Relaxed structures: R-3m RbTbS2(10-14) on F-43m InP(110)

2 cells of RbTbS2(10-14) on 3 of InP(110), with [1-210] along [1-10]; the film is strained by +2.5% and −1.2% in the plane and +0.1% along its normal. The learned potential PET-MAD placed the film on the substrate, for up to three pairs of terminations. DFT then relaxed up to 6 Å on each side of the interface, with the rest of the substrate held and the rest of the film rigid, and the same atoms of each slab alone.

The strained slab of R-3m RbTbS2(10-14) alone (14 Rb, 28 S and 14 Tb atoms), relaxed in r2SCAN+rVV10:
56
Lattice="4.162 0 0 0 17.658 0 0 0 32" pbc="T T F"
Rb 2.076 1.7 6.775
S 4.155 7.878 6.829
Rb 2.076 10.529 6.775
S 4.155 16.707 6.829
S 4.156 4.284 7.246
S 4.156 13.113 7.246
Tb 2.074 6.176 7.251
Tb 2.074 15.005 7.251
S 2.074 6.089 9.878
S 2.074 14.918 9.878
Tb 4.156 4.197 10.001
Rb 4.156 8.691 10.004
Tb 4.156 13.026 10.001
Rb 4.156 17.52 10.004
S 2.075 2.387 10.212
S 2.075 11.216 10.212
S 4.156 4.276 12.775
S 4.156 13.105 12.775
Tb 2.074 2.439 13.001
Rb 2.074 6.852 13.004
Tb 2.074 11.268 13.001
Rb 2.074 15.681 13.004
S 4.154 0.6 13.232
S 4.154 9.429 13.232
S 2.075 2.453 15.772
S 2.075 11.282 15.772
Tb 4.155 0.616 15.999
Rb 4.155 5.029 16.001
Tb 4.155 9.445 15.999
Rb 4.155 13.858 16.001
S 2.073 7.606 16.23
S 2.073 16.435 16.23
S 4.156 0.63 18.77
S 4.156 9.459 18.77
Rb 2.074 3.206 18.999
Tb 2.074 7.622 18.996
Rb 2.074 12.035 18.999
Tb 2.074 16.451 18.996
S 4.154 5.783 19.227
S 4.154 14.612 19.227
S 2.075 7.67 21.775
S 2.075 16.499 21.775
Rb 4.157 1.37 22
Tb 4.154 5.861 21.995
Rb 4.157 10.199 22
Tb 4.154 14.69 21.995
S 2.072 3.978 22.114
S 2.072 12.807 22.114
Tb 2.071 3.882 24.741
S 4.156 5.774 24.742
Tb 2.071 12.711 24.741
S 4.156 14.603 24.742
S 4.155 2.195 25.174
Rb 2.078 8.364 25.216
S 4.155 11.024 25.174
Rb 2.078 17.193 25.216
